Relaxed structures from a DFT study of randomly placed interstitial N atoms in WSi2 (I4/mmm); 12.2 per 100 lattice sites

They can include metastable forms, forms that only their symmetry keeps from distorting, and reference structures, such as a clean host or a free molecule. Many lattices were held, and may come from another functional. Learned potentials proposed many of the starting structures, and made any amorphous part.

A periodic cell (23 N, 126 Si and 63 W atoms), relaxed in PBEsol with the lattice free:
212
Lattice="-11.5488 4.8284 3.9045 6.7504 9.6047 8.3148 1.4409 8.0018 -12.2653" pbc="T T T"
Si 1.631 7.946 -9.695
Si 1.786 11.149 -9.565
Si -1.647 8.29 -9.395
W -3.841 9.657 -8.464
N -0.941 11.208 -8.358
W 0 6.416 -8.152
W 0.348 9.528 -8.222
Si -5.361 11.262 -7.042
N -2.557 12.681 -6.963
Si -1.569 8.276 -6.921
Si -1.391 14.047 -6.857
Si 1.76 7.914 -6.815
N -2.594 9.805 -6.817
Si 1.739 11.205 -6.782
Si -1.562 11.234 -6.725
N -8.387 11.791 -5.851
Si -3.886 12.919 -5.884
Si -6.894 12.832 -5.705
Si -6.57 9.5 -5.557
Si -3.36 6.443 -5.519
Si -0.098 6.552 -5.55
Si 3.284 9.53 -5.455
Si 0.027 12.706 -5.463
Si 3.23 12.868 -5.515
Si 0.061 9.591 -5.435
Si -3.367 9.826 -5.264
N -3.324 14.4 -5.157
N -3.344 8.108 -4.882
N -0.198 4.921 -4.817
W -5.069 11.408 -4.415
W 1.508 14.443 -4.394
W 1.67 7.846 -4.213
W 4.627 11.239 -4.226
W -8.232 14.451 -4.223
W -5.254 7.667 -4.116
W 1.665 11.316 -4.138
W -5.237 14.415 -4.124
W -1.506 14.357 -4.067
W -1.532 11.178 -3.982
W 4.71 14.487 -4.007
W -2.025 4.884 -3.918
W -1.446 8.035 -3.929
W -8.069 11.106 -3.935
W 5.002 17.642 -3.917
N -4.794 9.588 -3.363
N -3.411 17.453 -3.13
N 1.744 9.497 -2.983
Si -3.416 15.705 -2.994
N 2.782 17.482 -3.006
Si -3.366 12.778 -2.857
Si -6.732 16.048 -2.902
Si 0.043 15.99 -2.948
Si -6.605 12.818 -2.775
Si 0.056 12.841 -2.762
N 2.8 14.575 -2.804
Si -0.112 18.865 -2.765
Si 0.046 6.423 -2.677
Si -6.526 9.536 -2.709
Si -9.734 9.641 -2.736
Si -3.525 19.156 -2.655
Si -0.013 3.252 -2.649
Si -3.389 6.489 -2.58
Si -3.169 9.659 -2.587
Si -0.064 9.683 -2.605
Si 3.39 12.727 -2.558
Si 6.621 16.092 -2.564
Si 3.454 9.673 -2.548
Si 3.75 16.096 -2.299
Si -1.637 14.374 -1.551
Si -8.285 8.013 -1.461
Si -5.059 7.833 -1.35
Si 1.528 7.998 -1.418
Si -8.177 11.225 -1.429
Si -5.016 14.514 -1.443
Si 1.761 17.518 -1.374
Si -5.362 17.667 -1.42
Si -1.555 4.863 -1.284
Si 1.672 4.869 -1.349
Si -1.654 7.969 -1.317
Si -4.939 11.348 -1.307
Si -1.668 11.311 -1.348
Si 1.643 11.353 -1.312
Si -1.741 20.596 -1.341
Si -5.021 4.723 -1.166
Si 1.872 14.426 -1.204
N 3.263 8.351 -1.088
Si 5.091 11.266 -1.072
Si 5.134 14.449 -1.096
Si -1.811 17.783 -1.008
N -1.76 16.035 -0.92
W -6.777 6.345 -0.151
W 0.307 15.967 -0.169
W -3.854 19.155 -0.215
W -6.57 9.581 -0.126
W -3.352 9.6 -0.086
W -0.039 9.621 -0.063
W -9.817 9.662 -0.055
W -0.035 12.857 -0.109
W 0.086 19.081 -0.061
W 0.075 3.244 -0.014
W -3.308 6.357 0.02
W 0.108 6.465 0.013
W -6.586 12.883 -0.034
W -3.319 12.922 -0.038
W 3.429 12.875 0.107
W -3.261 3.272 0.185
W 3.534 16.162 0.194
W 3.353 9.863 0.259
W -3.411 16.059 0.38
Si -1.697 20.534 0.971
Si -8.209 11.183 1.133
Si 1.642 11.328 1.092
Si -8.381 4.722 1.214
Si -5.329 4.76 1.244
Si -8.301 8.045 1.187
Si -4.988 7.962 1.235
Si -4.951 11.189 1.231
Si -1.527 14.511 1.155
N -5.524 16.125 1.192
Si -1.666 7.97 1.293
Si -1.733 11.271 1.258
Si 1.735 14.402 1.318
Si 1.66 17.549 1.282
Si -1.499 1.666 1.392
Si 1.793 4.895 1.358
Si 1.655 8.192 1.438
Si 4.962 14.484 1.447
Si -0.985 4.837 1.527
N -2.714 4.906 1.483
Si 4.995 11.337 1.543
Si -4.897 14.38 1.466
Si -1.669 17.664 1.494
N -2.689 19.176 1.534
Si -4.793 17.736 1.597
Si -6.818 3.135 2.439
Si -6.767 6.484 2.483
Si 0.069 16.134 2.498
Si -9.937 6.523 2.573
Si -3.365 9.526 2.599
Si -6.607 9.62 2.571
Si -0.139 9.762 2.578
Si -6.484 12.749 2.56
Si -0.04 12.66 2.6
Si -3.674 3.303 2.715
Si -3.521 6.19 2.65
Si 3.418 6.463 2.728
Si 0.174 6.598 2.71
N 0.985 11.159 2.655
Si -3.341 12.846 2.697
N -0.667 14.508 2.785
Si 3.484 9.734 2.859
Si 3.391 12.885 2.883
Si 6.674 12.873 2.852
Si -3.215 16.05 2.895
Si -3.145 19.27 3.191
W -5.41 4.812 3.735
W -8.353 4.874 3.731
W 1.381 14.313 3.831
W -1.888 7.782 3.86
W -5.105 8.014 3.87
W -8.289 8.096 3.87
W -5.005 11.21 3.964
W -1.866 11.189 3.955
W -8.218 11.27 3.954
W -5.032 14.428 4.05
W -1.043 4.797 4.059
W 1.853 4.871 4.064
W 2.019 8.103 4.062
W -1.491 17.582 4.193
W -4.857 17.718 4.197
W 5.119 11.327 4.299
W 2.069 11.238 4.394
W -1.908 14.382 4.374
N 0.023 8.098 4.691
Si -6.788 6.443 5.096
Si -9.85 6.416 5.157
Si -3.312 9.467 5.21
Si -6.65 9.617 5.216
Si 0.061 9.794 5.275
Si -0.032 12.632 5.284
Si -3.49 12.745 5.329
Si -6.614 12.876 5.296
Si 3.446 6.439 5.403
Si 0.211 6.459 5.411
N 2.535 14.379 5.54
Si -0.1 15.903 5.536
Si -3.237 16.12 5.514
Si 3.514 9.627 5.588
Si 3.457 12.766 5.815
Si -4.981 8.002 6.42
Si -1.684 7.909 6.617
Si -8.184 8 6.619
Si -4.978 11.098 6.595
Si -1.726 11.167 6.631
Si -4.96 14.742 6.668
Si 1.876 8.142 6.842
Si -1.619 14.342 6.844
Si 4.986 8.045 6.917
Si 1.725 11.137 6.857
N -4.438 13.054 6.924
Si 5.112 11.295 7.078
W -3.295 9.453 7.768
W -0.142 9.56 7.783
W -6.581 9.552 7.875
W -0.025 12.715 8.101
W -6.369 12.835 8.086
W -3.268 16.263 8.058
W 6.73 9.609 8.234
W -3.191 12.395 8.353
N -3.313 14.377 8.867
Si 1.758 11.279 9.607
Si -4.948 14.49 9.569

A periodic cell (23 N, 126 Si and 63 W atoms), relaxed in PBEsol with the lattice free:
212
Lattice="-11.3188 4.9083 4.1198 6.4521 9.7588 8.2665 -1.6428 8.1038 -12.3354" pbc="T T T"
Si -3.113 9.717 -10.968
Si -8.207 11.149 -9.687
Si -1.525 8.129 -9.638
Si -4.797 11.269 -9.572
Si -1.591 11.233 -9.443
W -6.453 9.604 -8.507
W -3.2 12.849 -8.297
W -0.032 9.7 -8.166
W -3.245 9.743 -8.142
W -12.639 13.027 -8.068
W -9.626 12.957 -8.093
W -6.321 12.938 -7.8
Si -4.834 8.063 -7.249
Si -1.629 8.028 -6.961
N -6.406 10.853 -6.89
Si -11.251 11.338 -6.797
Si -1.616 11.334 -6.828
Si -1.544 14.401 -6.761
Si -8.08 14.625 -6.763
Si 1.45 14.574 -6.758
Si -4.654 11.432 -6.717
Si -4.859 14.624 -6.656
Si -8.192 11.403 -6.635
N -4.855 7.231 -5.657
Si -3.141 9.649 -5.557
Si -0.053 6.418 -5.518
Si -0.042 9.696 -5.49
Si 3.085 16.174 -5.469
Si -9.614 16.25 -5.454
Si -9.664 9.708 -5.39
Si -0.001 12.897 -5.361
Si -9.75 13.021 -5.392
Si -6.548 16.23 -5.435
Si -3.319 6.366 -5.288
Si -6.554 9.892 -5.31
Si -3.213 12.882 -5.298
Si -6.478 13.094 -5.23
N -4.843 9.692 -5.003
N -1.718 16.167 -5.008
W -1.653 8.037 -4.244
W -4.644 14.641 -4.152
W -1.529 4.693 -4.135
W -8.005 8.189 -4.108
W -1.659 11.222 -4.11
W -11.322 11.309 -4.089
W -8.301 14.615 -4.076
W 1.541 14.71 -4.122
W 1.553 11.286 -4.031
W -8.153 11.403 -4.028
W -1.594 14.358 -3.989
W -4.982 17.902 -4.043
W -4.856 11.509 -3.878
W -4.832 8.072 -3.693
W -8.131 17.977 -3.663
N -6.464 14.622 -3.054
Si 0.048 6.408 -2.901
Si -3.104 6.48 -2.82
Si -0.007 9.63 -2.823
Si -9.733 9.706 -2.772
Si -0.033 12.832 -2.789
Si -9.839 12.973 -2.784
Si 3.21 13.083 -2.798
Si 3.289 16.328 -2.838
Si -0.105 16.378 -2.844
Si 0.072 3.224 -2.742
Si -3.283 9.729 -2.662
Si -9.785 16.284 -2.731
Si -3.231 16.278 -2.705
Si -3.397 19.471 -2.71
Si -6.485 6.482 -2.632
Si -6.44 9.804 -2.593
Si -3.229 12.986 -2.638
Si -6.453 19.524 -2.566
Si -6.505 16.336 -2.543
Si -6.383 12.969 -2.437
Si 1.661 14.714 -1.569
Si 1.621 17.899 -1.57
Si -1.63 4.683 -1.504
Si -1.663 8.248 -1.502
Si 1.476 11.276 -1.459
Si -1.667 14.625 -1.489
Si -1.657 17.921 -1.476
Si 1.581 8.074 -1.43
Si -8.07 8.15 -1.406
Si -8.2 11.296 -1.442
Si -1.633 11.3 -1.4
Si -8.301 14.75 -1.364
Si -4.837 4.938 -1.269
Si -4.837 17.795 -1.269
N -2.165 6.5 -1.228
Si -4.907 8.047 -1.204
Si -4.763 11.411 -1.25
Si -4.632 14.631 -1.151
Si -8.153 17.908 -1.176
Si -4.826 21.096 -1.223
N -7.749 13.041 -1.041
N 0.009 14.426 -0.971
N 3.079 11.413 -0.743
W -0.105 6.483 -0.265
W 3.246 16.398 -0.35
W 0.036 3.102 -0.221
W -9.566 6.523 -0.129
W -0.033 9.562 -0.101
W -6.488 10.013 -0.058
W -2.948 16.287 -0.102
W -0.014 16.381 -0.098
W -6.572 6.338 -0.016
W -3.31 9.618 0.008
W -9.678 9.715 -0.017
W -9.807 12.974 -0.033
W 3.198 13.317 0.032
W -6.668 16.234 0.037
W -0.002 12.637 0.088
W -3.066 12.93 0.06
W -6.433 19.52 0.065
W -3.225 19.505 0.141
W -2.997 3.238 0.191
W 3.089 9.516 0.156
W -6.116 13.075 0.258
W -3.43 6.397 0.387
N 0.065 4.842 0.935
N -6.522 8.203 0.943
N -4.755 16.268 0.995
Si -1.639 11.129 1.119
Si 1.439 14.699 1.064
Si -8.24 4.877 1.326
Si 1.467 7.99 1.328
Si -8.075 14.462 1.345
Si -1.381 14.589 1.297
Si -1.502 17.941 1.343
Si -4.99 4.751 1.402
Si -1.683 8.007 1.36
Si -8.219 8.117 1.429
Si 1.592 11.246 1.41
Si -8.078 11.428 1.371
N 3.212 15.264 1.359
Si 1.752 4.777 1.489
Si -4.839 8.052 1.535
Si -4.778 11.381 1.451
Si 4.921 14.544 1.477
Si -4.866 17.977 1.511
Si -1.626 4.811 1.552
Si -4.902 14.666 1.692
Si 3.073 6.506 2.736
Si -3.402 9.726 2.672
Si 0.073 9.7 2.684
Si -9.666 9.765 2.714
Si -0.01 12.928 2.724
Si -3.051 12.966 2.703
N 1.465 13.971 2.653
Si -2.985 16.425 2.739
Si -0.086 16.359 2.723
Si -6.539 6.497 2.797
Si 3.137 9.629 2.766
Si -6.476 9.916 2.764
N -1.674 10.439 2.768
Si 3.043 12.941 2.763
Si -6.574 16.283 2.807
Si -6.47 19.546 2.755
Si -3.331 6.358 2.893
Si -9.543 6.45 2.855
Si -0.1 6.594 2.897
Si -6.466 13.032 2.853
N -3.576 14.703 3.009
N -6.06 4.753 3.05
W 4.582 11.303 4.025
W 1.645 4.834 4.079
W -8.106 8.139 4.085
W -4.835 8.063 4.098
W -1.668 8.501 4.068
W -1.497 14.736 4.107
W -4.885 17.852 4.111
W 1.522 8.061 4.167
W 1.519 11.34 4.179
W -8.208 11.364 4.164
W -4.853 11.46 4.152
W -1.761 11.622 4.4
W -5.17 14.71 4.353
W 1.67 14.699 4.569
N -1.552 6.654 5.005
Si -6.453 9.792 5.156
Si 3.049 9.76 5.415
Si -0.128 9.938 5.448
Si 3.23 12.995 5.377
Si -9.622 6.583 5.526
Si -3.366 9.813 5.521
Si -6.56 13.032 5.475
Si -0.126 13.09 5.472
Si -3.281 16.221 5.508
Si -3.386 13.165 5.559
Si -6.642 16.306 5.593
N -6.425 9.111 6.743
Si 1.613 8.19 6.781
Si 1.525 11.373 6.778
Si 4.587 11.479 6.804
Si -1.75 8.377 6.853
Si -4.786 11.441 6.853
Si -1.755 11.475 6.943
Si -5.032 14.636 6.935
Si -1.67 14.627 6.865
Si -4.868 17.803 6.873
N 5.057 9.81 7.252
N -6.505 11.439 7.327
N 1.618 13 7.501
W 3.036 9.836 8.145
W -0.086 10 8.255
W -3.351 13.039 8.278
W -0.274 13.021 8.397
W -6.529 13.111 8.501
N -4.933 16.177 9.193
Si 1.598 11.435 9.582
Si -4.813 14.534 9.817

A periodic cell (23 N, 126 Si and 63 W atoms), relaxed in PBEsol with the lattice free:
212
Lattice="-4.8223 -4.8992 12.1999 -9.7918 9.839 -0.0454 -6.5134 -9.7887 -8.1646" pbc="T T T"
W -9.401 -6.553 -7.619
Si -14.589 -1.662 -6.768
Si -11.355 -4.811 -6.734
N -6.413 -9.043 -6.554
Si -7.851 -8.032 -6.499
Si -13.097 -3.363 -5.53
Si -9.598 -3.261 -5.472
Si -13.017 0.004 -5.519
Si -6.371 -6.445 -5.263
Si -9.69 -6.408 -5.2
Si -16.231 -0.112 -5.117
W -11.367 -1.938 -4.308
W -8.222 -1.248 -4.263
W -11.55 -4.923 -4.151
W -14.455 -1.647 -4.248
W -11.479 1.745 -4.111
W -8.522 -10.95 -3.982
W -8.052 -4.917 -3.979
W -4.828 -4.802 -4.004
W -14.566 1.684 -3.984
W -8.057 -7.965 -3.904
W -14.732 -4.632 -3.889
N -16.343 -1.522 -3.281
N -8.164 -2.914 -2.992
N -11.411 -0.316 -3.031
Si -9.922 -6.422 -2.754
Si -9.929 -3.415 -2.775
Si -9.684 0.192 -2.768
Si -9.882 3.304 -2.787
Si -9.892 -9.314 -2.738
Si -6.291 -6.491 -2.715
Si -13.11 -6.437 -2.713
Si -13.034 -3.237 -2.685
Si -6.464 0.007 -2.679
Si -13.176 0.099 -2.656
Si -13.035 3.345 -2.727
Si -3.19 -3.353 -2.581
Si -6.322 -3.26 -2.62
Si -16.396 -3.193 -2.606
Si -16.251 0.167 -2.609
Si -8.102 -1.673 -1.51
Si -11.531 -1.527 -1.535
Si -4.932 1.635 -1.501
Si -8.347 -10.878 -1.432
Si -8.082 -8.16 -1.382
Si -8.042 -4.917 -1.396
Si -11.457 -4.829 -1.398
N -17.678 -2.711 -1.394
Si -11.406 4.911 -1.361
Si -8.327 4.922 -1.382
Si -11.464 -8.016 -1.344
Si -4.852 -4.86 -1.258
Si -14.719 -4.834 -1.345
Si -1.401 -1.655 -1.333
Si -14.63 -1.592 -1.277
Si -8.33 1.614 -1.273
Si -14.607 1.734 -1.322
Si -11.445 1.755 -1.286
Si -4.901 -1.551 -1.171
N -9.827 -1.707 -1.032
N -8.125 -6.547 -0.769
W -6.725 3.257 -0.234
W -19.063 -3.504 -0.089
W -6.49 0.099 -0.056
W -9.813 6.358 -0.074
W -12.849 -9.73 -0.005
W -9.774 -9.577 -0.038
W -13.043 -6.442 -0.045
W -9.502 -3.532 0.022
W -13.227 -3.239 -0.042
W -6.495 -3.247 -0.015
W -16.252 0.143 -0.05
W -13.017 0.056 -0.027
W -13.016 3.339 -0.024
W -9.815 3.263 0.017
W -6.256 -6.523 0.14
W -9.996 -6.411 0.073
W -16.226 -3.169 0.064
W -3.178 -3.191 0.057
W -9.831 0.131 0.057
W -3.221 0.083 0.101
N -11.337 -3.037 0.661
N -4.927 3.31 0.73
N -9.789 8.235 0.844
Si -14.519 -8.144 1.202
Si -17.785 -5.157 1.246
Si -17.936 -1.403 1.209
Si -8.094 4.938 1.162
Si -11.197 -11.317 1.302
Si -14.676 -4.944 1.287
Si -8.147 -1.595 1.32
Si -14.665 -1.52 1.323
Si -4.877 -1.548 1.336
Si -11.449 1.631 1.324
Si -8.14 1.576 1.256
Si -14.624 1.691 1.349
Si -11.406 4.872 1.265
Si -11.42 -8.052 1.356
Si -8.118 -8.061 1.391
Si -8.024 -5.006 1.419
Si -4.824 -4.871 1.37
Si -11.435 -4.778 1.408
Si -11.439 -1.43 1.41
Si -1.69 -1.393 1.449
Si -4.931 1.647 1.421
Si -19.361 -3.224 2.549
Si -12.843 -9.847 2.555
Si -16.124 -3.232 2.589
Si -6.486 -3.238 2.644
Si -9.766 0.054 2.648
Si -6.507 0.087 2.639
Si -9.883 3.216 2.571
Si -6.599 3.313 2.646
Si -9.688 -9.716 2.685
Si -16.19 -6.657 2.655
Si -12.993 -6.499 2.664
Si -9.777 -6.516 2.671
Si -6.449 -6.543 2.724
Si -9.526 -3.297 2.659
Si -13.149 -3.183 2.71
Si -3.265 -3.245 2.671
Si -16.311 0.087 2.678
Si -13.099 0.055 2.686
Si -3.317 0.273 2.748
Si -13.021 3.297 2.692
Si -9.738 6.322 2.668
N -14.533 -10.123 3.099
N -17.754 -3.242 3.242
N -8.261 3.4 3.214
N -11.379 6.787 3.331
W -11.201 -11.424 3.848
W -11.392 -8.32 3.93
W -11.362 -4.583 3.884
W -4.923 -1.634 3.943
W -8.064 -1.39 3.884
W -8.132 -5.085 3.972
W -14.689 -4.924 3.978
W -4.836 -4.914 4.005
W -14.754 -1.554 3.985
W -11.485 -1.501 3.963
W -14.656 1.662 4.001
W -11.398 1.65 3.966
W -5.015 1.775 3.996
W -14.513 -8.229 4.104
W -8.138 -8.114 4.07
W -17.855 -5.15 4.068
W -17.892 -1.351 4.124
W -8.113 1.52 4.119
W -11.345 4.736 4.114
N -11.407 -6.43 4.812
N -8.203 -3.205 4.941
Si -16.237 -6.666 5.316
Si -6.424 -3.273 5.329
Si -16.367 -3.229 5.341
Si -13.165 -3.225 5.269
Si -9.904 -3.016 5.341
Si -9.748 0.014 5.291
Si -13.097 0.077 5.273
Si -6.38 0.064 5.325
Si -12.998 3.155 5.33
Si -9.721 -9.713 5.421
Si -6.461 -6.548 5.373
Si -13.08 -6.425 5.432
Si -19.457 -3.199 5.427
N -3.438 -2.174 5.407
Si -16.311 0.13 5.361
Si -9.679 3.201 5.413
Si -12.738 -9.748 5.532
Si -9.729 -6.475 5.462
Si -12.908 5.97 5.53
Si -11.794 -1.587 6.5
Si -14.784 -4.858 6.627
Si -14.79 -1.574 6.639
Si -4.75 -1.555 6.61
Si -7.8 -1.393 6.621
Si -4.852 -4.982 6.677
Si -11.403 -4.697 6.716
Si -11.374 1.509 6.659
Si -8.04 1.612 6.711
Si -14.658 1.651 6.681
Si -11.367 -8.183 6.845
Si -8.114 -8.102 6.777
Si -8.02 -5.02 6.764
Si -17.864 -1.542 6.753
Si -11.322 4.506 6.771
N -10.119 -2.063 6.868
W -6.434 -3.227 7.782
W -13.286 -3.17 7.892
W -13.217 -0.029 7.914
W -9.967 -6.473 7.977
W -6.257 -6.543 8.021
W -9.419 -0.082 7.951
W -16.283 0.07 8.135
W -12.959 3.112 8.082
W -9.705 3.08 8.101
W -9.465 -3.485 8.204
N -11.403 -3.181 8.812
N -4.66 -3.218 8.822
N -11.279 -0.19 8.771
N -8.145 -6.623 8.97
Si -7.907 -1.724 9.089
Si -4.736 -4.959 9.407
Si -11.377 1.549 9.426
Si -14.641 1.626 9.427
Si -7.876 -4.965 9.53
Si -11.82 -1.658 9.565
Si -9.694 -0.093 10.646
Si -12.989 3.236 10.75
Si -6.346 -3.196 10.841
N -8.094 -2.965 11.262
W -14.501 5.026 11.81
W -11.293 1.505 12.018
